Relaxed crystal structures

Ga2AlRhO6 (P21/m), relaxed in HSE06:
{"group": "P2_1/m", "cell": {"a": 12.178, "b": 3.034, "c": 5.785, "beta": 103.27}, "sites": [["Ga", "2e", 0.8486, 0.25, 0.8085], ["Al", "2e", 0.087, 0.25, 0.6759], ["O", "2e", 0.9176, 0.25, 0.1267], ["O", "2e", 0.2373, 0.25, 0.2402], ["O", "2e", 0.5793, 0.25, 0.4309], ["Ga", "2e", 0.3301, 0.75, 0.7926], ["Rh", "2e", 0.5928, 0.75, 0.6775], ["O", "2e", 0.4105, 0.75, 0.1001], ["O", "2e", 0.7565, 0.75, 0.2689], ["O", "2e", 0.0729, 0.75, 0.4356]]}

Ga2AlIrO6 (P21/m), relaxed in HSE06:
{"group": "P2_1/m", "cell": {"a": 12.192, "b": 3.062, "c": 5.792, "beta": 102.57}, "sites": [["Ga", "2e", 0.85, 0.25, 0.8132], ["Al", "2e", 0.0863, 0.25, 0.6734], ["O", "2e", 0.9181, 0.25, 0.13], ["O", "2e", 0.2343, 0.25, 0.2325], ["O", "2e", 0.5787, 0.25, 0.4316], ["Ga", "2e", 0.327, 0.75, 0.7878], ["Ir", "2e", 0.5945, 0.75, 0.6809], ["O", "2e", 0.4058, 0.75, 0.0935], ["O", "2e", 0.7578, 0.75, 0.2755], ["O", "2e", 0.0724, 0.75, 0.4336]]}

Ga3Al8IrO18 (P21/m), relaxed in HSE06:
{"group": "P2_1/m", "cell": {"a": 12.003, "b": 8.902, "c": 5.685, "beta": 103.78}, "sites": [["Al", "2e", 0.8428, 0.75, 0.7969], ["Al", "4f", 0.8445, 0.0811, 0.8008], ["Al", "2e", 0.0887, 0.75, 0.6834], ["Al", "4f", 0.0874, 0.084, 0.6827], ["O", "2e", 0.9123, 0.75, 0.1086], ["O", "4f", 0.9125, 0.0822, 0.1126], ["O", "2e", 0.2329, 0.75, 0.2408], ["O", "4f", 0.2411, 0.0839, 0.2529], ["O", "2e", 0.5831, 0.75, 0.4445], ["O", "4f", 0.5751, 0.0717, 0.4329], ["Ga", "2e", 0.3361, 0.25, 0.8003], ["Ga", "4f", 0.3354, 0.5816, 0.793], ["Ir", "2e", 0.5917, 0.25, 0.6701], ["Al", "4f", 0.5961, 0.585, 0.6821], ["O", "2e", 0.4119, 0.25, 0.1188], ["O", "4f", 0.4099, 0.5708, 0.1096], ["O", "2e", 0.7525, 0.25, 0.2663], ["O", "4f", 0.7551, 0.5848, 0.2647], ["O", "2e", 0.0741, 0.25, 0.4303], ["O", "4f", 0.0749, 0.5828, 0.4303]]}

Ga2Al5IrO12 (P-1), relaxed in HSE06:
{"group": "P-1", "cell": {"a": 12.044, "b": 5.954, "c": 5.703, "alpha": 90.02, "beta": 103.52, "gamma": 89.86}, "sites": [["Ga", "2i", 0.8463, 0.1225, 0.8056], ["Ga", "2i", 0.8463, 0.6314, 0.805], ["Al", "2i", 0.0903, 0.1246, 0.6745], ["Al", "2i", 0.0916, 0.6249, 0.6763], ["O", "2i", 0.9166, 0.1241, 0.1253], ["O", "2i", 0.9155, 0.6266, 0.1255], ["O", "2i", 0.2465, 0.1225, 0.2573], ["O", "2i", 0.2375, 0.6226, 0.2415], ["O", "2i", 0.5758, 0.1105, 0.4272], ["O", "2i", 0.5838, 0.6401, 0.4365], ["Al", "2i", 0.3334, 0.3722, 0.7924], ["Al", "2i", 0.3353, 0.8772, 0.7897], ["Ir", "2i", 0.5916, 0.3721, 0.6764], ["Al", "2i", 0.5936, 0.8767, 0.6884], ["O", "2i", 0.4065, 0.3598, 0.0975], ["O", "2i", 0.4059, 0.8916, 0.0961], ["O", "2i", 0.7461, 0.3742, 0.2615], ["O", "2i", 0.7497, 0.8758, 0.2619], ["O", "2i", 0.0737, 0.3741, 0.4372], ["O", "2i", 0.0745, 0.8751, 0.4381]]}

MgScGaO4 (P2/m), relaxed in HSE06:
{"group": "P2/m", "cell": {"a": 5.703, "b": 3.26, "c": 8.657, "beta": 102.87}, "sites": [["Sc", "1a", 0, 0, 0], ["Sc", "1e", 0.5, 0.5, 0], ["Ga", "2m", 0.7889, 0, 0.354], ["Mg", "2n", 0.282, 0.5, 0.3483], ["O", "2m", 0.7054, 0, 0.1253], ["O", "2n", 0.2087, 0.5, 0.1131], ["O", "2m", 0.119, 0, 0.3863], ["O", "2n", 0.6374, 0.5, 0.3838]]}

Mg3Ga2SnO8 (P2/m), relaxed in HSE06:
{"group": "P2/m", "cell": {"a": 5.647, "b": 3.23, "c": 8.719, "beta": 102.18}, "sites": [["Sn", "1a", 0, 0, 0], ["Mg", "1e", 0.5, 0.5, 0], ["Ga", "2m", 0.7907, 0, 0.3455], ["Mg", "2n", 0.2843, 0.5, 0.3531], ["O", "2m", 0.7175, 0, 0.1204], ["O", "2n", 0.1978, 0.5, 0.117], ["O", "2m", 0.1216, 0, 0.3874], ["O", "2n", 0.6381, 0.5, 0.3806]]}

Ga2Al5IrO12 (R3), relaxed in HSE06:
{"group": "R3", "cell": {"a": 4.87, "c": 26.485}, "sites": [["Ir", "3a", 0, 0, 0.077], ["Al", "3a", 0, 0, 0.1786], ["Al", "3a", 0, 0, 0.3238], ["Al", "3a", 0, 0, 0.4231], ["Ga", "3a", 0, 0, 0.5732], ["Al", "3a", 0, 0, 0.6749], ["Ga", "3a", 0, 0, 0.824], ["Al", "3a", 0, 0, 0.9283], ["O", "9b", 0.6765, -0.0195, 0.1275], ["O", "9b", 0.2823, -0.0261, 0.374], ["O", "9b", 0.687, -0.0046, 0.6264], ["O", "9b", 0.2963, -0.0155, 0.8769]]}
